Relaxed structures: Pbam Y4C5(100) on Pm-3m SrHg(110)

3 cells of Y4C5(100) on 6 of SrHg(110), with [001] along [1-10]; the film is strained by +1.7% and −0.8% in the plane and −0.3% along its normal. The learned potential PET-MAD placed the film on the substrate, for up to three pairs of terminations. DFT then relaxed up to 6 Å on each side of the interface, with the rest of the substrate held and the rest of the film rigid, and the same atoms of each slab alone.

The interface (60 C, 30 Hg, 30 Sr and 48 Y atoms), relaxed in r2SCAN+rVV10:
168
Lattice="0 11.1684 0 -11.8459 0 0 0 0 40.32" pbc="T T F"
Sr -7.901 5.582 7.021
Sr -3.952 5.582 7.021
Sr -0.003 5.582 7.021
Sr -7.901 11.166 7.021
Sr -3.952 11.166 7.021
Sr -0.003 11.166 7.021
Hg -9.88 2.789 7.197
Hg -5.931 2.789 7.197
Hg -1.982 2.789 7.197
Hg -9.88 8.374 7.197
Hg -5.931 8.374 7.197
Hg -1.982 8.374 7.197
Hg -9.873 0.002 9.789
Hg -5.924 0.002 9.789
Hg -1.975 0.002 9.789
Hg -9.873 5.586 9.789
Hg -5.924 5.586 9.789
Hg -1.975 5.586 9.789
Sr -7.897 2.791 9.881
Sr -3.949 2.791 9.881
Sr 0 2.791 9.881
Sr -7.897 8.375 9.881
Sr -3.949 8.375 9.881
Sr 0 8.375 9.881
Sr -7.897 0 12.635
Sr -3.949 0 12.635
Sr 0 0 12.635
Hg -9.872 2.792 12.635
Hg -5.923 2.792 12.635
Hg -1.974 2.792 12.635
Sr -7.897 5.584 12.635
Sr -3.949 5.584 12.635
Sr 0 5.584 12.635
Hg -9.872 8.376 12.635
Hg -5.923 8.376 12.635
Hg -1.974 8.376 12.635
Hg -5.729 0.104 15.143
Sr -7.807 8.303 15.19
Sr -0.042 2.737 15.331
Sr -7.948 2.753 15.33
Hg -5.781 5.582 15.281
Hg -9.774 10.992 15.34
Hg -2.011 5.509 15.438
Hg -2.135 0.122 15.506
Hg -10.145 5.625 15.474
Sr -0.051 8.448 15.581
Sr -3.887 8.362 15.938
Sr -4.124 2.877 16.36
Hg -10.159 1.351 17.745
Sr -7.855 5.586 17.722
Sr -7.287 10.894 17.777
Hg -9.598 8.449 17.87
Hg -6.014 8.02 18.464
Sr -0.75 4.918 18.578
Hg -6.922 2.796 18.671
Hg -0.902 8.479 18.711
Sr -1.334 1.01 18.997
Hg -4.208 2.47 19.767
Sr -4.014 5.976 20.172
Sr -3.995 10.031 20.249
Y -9.921 2.879 20.328
Y -10.084 10.358 20.326
Y -10.068 6.698 20.393
C -0.442 2.939 20.816
C -0.579 6.572 20.886
C -0.559 10.396 20.94
Y -7.107 1.061 21.346
Y -7.227 8.444 21.266
C -1.581 2.934 21.439
Y -7.17 4.726 21.355
C -1.721 6.575 21.512
C -1.697 10.414 21.577
C -9.488 1.042 21.893
C -9.504 4.761 21.876
C -9.552 8.494 21.876
Y -0.01 1.055 22.617
Y -0.033 4.757 22.588
Y -0.092 8.489 22.585
C -5.42 6.583 22.667
C -5.393 10.318 22.712
C -5.461 2.896 22.782
C -6.745 6.63 22.792
C -6.721 10.302 22.766
C -6.782 2.893 22.86
Y -3.108 2.885 23.495
Y -9.041 6.631 23.534
Y -9.031 10.338 23.505
Y -9.05 2.891 23.557
Y -3.107 6.632 23.629
Y -3.097 10.349 23.661
C -0.814 2.894 24.293
C -0.804 6.623 24.326
C -0.785 10.339 24.345
Y -5.904 1.026 24.506
C -11.355 2.902 24.512
Y -5.902 4.752 24.503
C -11.331 6.617 24.451
Y -5.921 8.468 24.48
C -11.313 10.342 24.459
C -3.592 1.04 25.24
C -3.591 4.747 25.227
C -3.588 8.472 25.266
C -7.67 10.33 25.745
C -7.678 2.886 25.785
C -7.675 6.614 25.763
Y -1.286 1.039 25.898
Y -1.286 4.749 25.886
Y -1.289 8.473 25.905
C -6.404 2.891 26.116
C -6.404 6.614 26.116
C -6.404 10.337 26.116
Y -4.115 2.888 26.818
Y -4.115 6.611 26.818
Y -4.115 10.334 26.818
Y -10.041 2.885 26.889
Y -10.041 6.607 26.889
Y -10.041 10.33 26.889
C -0.479 2.888 27.59
C -0.479 6.611 27.59
C -0.479 10.334 27.59
Y -7.209 1.016 27.785
Y -7.209 4.739 27.785
Y -7.209 8.462 27.785
C -1.778 2.89 27.851
C -1.778 6.613 27.851
C -1.778 10.335 27.851
C -9.52 1.02 28.49
C -9.52 4.742 28.49
C -9.52 8.465 28.49
Y -0.008 1.024 29.176
C -5.441 2.882 29.159
Y -0.008 4.747 29.176
C -5.441 6.605 29.159
Y -0.008 8.47 29.176
C -5.441 10.328 29.159
C -6.743 2.885 29.382
C -6.743 6.608 29.382
C -6.743 10.331 29.382
Y -9.06 2.884 30.142
Y -3.119 2.888 30.122
Y -9.06 6.607 30.142
Y -3.119 6.611 30.122
Y -9.06 10.33 30.142
Y -3.119 10.334 30.122
C -0.881 2.892 30.846
C -0.881 6.615 30.846
C -0.881 10.338 30.846
C -11.401 2.887 30.909
C -11.401 6.61 30.909
C -11.401 10.332 30.909
Y -5.968 1.024 31.069
Y -5.968 4.747 31.069
Y -5.968 8.47 31.069
C -3.577 1.026 31.845
C -3.577 4.749 31.845
C -3.577 8.472 31.845
C -7.445 2.888 32.08
C -7.445 6.61 32.08
C -7.445 10.333 32.08
Y -1.198 1.028 32.345
Y -1.198 4.751 32.345
Y -1.198 8.474 32.345
C -6.355 2.885 32.733
C -6.355 6.608 32.733
C -6.355 10.331 32.733
Y -4.029 2.887 33.328
Y -4.029 6.61 33.328
Y -4.029 10.332 33.328

The strained slab of Pbam Y4C5(100) alone (60 C and 48 Y atoms), relaxed in r2SCAN+rVV10:
108
Lattice="0 11.1684 0 -11.8459 0 0 0 0 26.88" pbc="T T F"
Y -9.928 2.815 6.955
Y -9.928 6.538 6.955
Y -9.928 10.261 6.955
C -0.388 2.815 7.531
C -0.388 6.538 7.531
C -0.388 10.261 7.531
Y -7.087 0.954 7.905
Y -7.087 4.677 7.905
Y -7.087 8.4 7.905
C -1.475 2.815 8.188
C -1.475 6.538 8.188
C -1.475 10.26 8.188
C -9.421 0.954 8.396
C -9.421 4.677 8.396
C -9.421 8.399 8.396
Y -11.803 0.954 9.218
Y -11.803 4.676 9.218
Y -11.803 8.399 9.218
C -6.681 2.816 9.378
C -5.362 2.815 9.377
C -6.681 6.539 9.378
C -5.362 6.538 9.377
C -6.681 10.261 9.378
C -5.362 10.261 9.377
Y -8.961 2.816 10.133
Y -8.961 6.538 10.133
Y -8.961 10.261 10.133
Y -3.034 2.814 10.156
Y -3.034 6.537 10.156
Y -3.034 10.26 10.156
C -0.71 2.814 10.943
C -0.71 6.537 10.943
C -0.71 10.259 10.943
Y -5.844 0.954 11.091
C -11.238 2.813 11.083
Y -5.844 4.676 11.091
C -11.237 6.536 11.083
Y -5.844 8.399 11.091
C -11.237 10.259 11.083
C -3.526 0.952 11.824
C -3.526 4.675 11.824
C -3.526 8.398 11.824
C -7.606 2.812 12.346
C -7.606 6.535 12.346
C -7.606 10.258 12.346
Y -1.23 0.952 12.489
Y -1.23 4.675 12.489
Y -1.23 8.398 12.489
C -6.338 2.815 12.706
C -6.338 6.538 12.706
C -6.338 10.261 12.706
Y -4.05 2.813 13.409
Y -4.05 6.535 13.409
Y -4.05 10.258 13.409
Y -9.975 2.809 13.48
Y -9.975 6.532 13.48
Y -9.975 10.254 13.48
C -0.413 2.812 14.181
C -0.413 6.535 14.181
C -0.413 10.258 14.181
Y -7.143 0.941 14.375
C -1.713 2.814 14.442
Y -7.143 4.663 14.375
C -1.713 6.537 14.442
Y -7.143 8.386 14.375
C -1.713 10.26 14.442
C -9.454 0.944 15.081
C -9.454 4.667 15.081
C -9.454 8.389 15.081
C -5.375 2.806 15.749
C -5.375 6.529 15.749
C -5.375 10.252 15.749
Y -11.789 0.949 15.767
Y -11.789 4.671 15.767
Y -11.789 8.394 15.767
C -6.677 2.81 15.973
C -6.677 6.532 15.973
C -6.677 10.255 15.973
Y -8.995 2.808 16.732
Y -3.054 2.813 16.713
Y -8.995 6.531 16.732
Y -3.054 6.535 16.713
Y -8.995 10.254 16.732
Y -3.054 10.258 16.713
C -0.815 2.816 17.437
C -0.815 6.539 17.437
C -0.815 10.262 17.437
C -11.335 2.811 17.499
C -11.335 6.534 17.499
C -11.335 10.257 17.499
Y -5.903 0.948 17.66
Y -5.903 4.671 17.66
Y -5.903 8.394 17.66
C -3.511 0.95 18.436
C -3.511 4.673 18.436
C -3.511 8.396 18.436
C -7.38 2.812 18.671
C -7.38 6.535 18.671
C -7.38 10.257 18.671
Y -1.133 0.953 18.936
Y -1.133 4.675 18.936
Y -1.133 8.398 18.936
C -6.289 2.81 19.323
C -6.289 6.532 19.323
C -6.289 10.255 19.323
Y -3.963 2.811 19.918
Y -3.963 6.534 19.918
Y -3.963 10.257 19.918
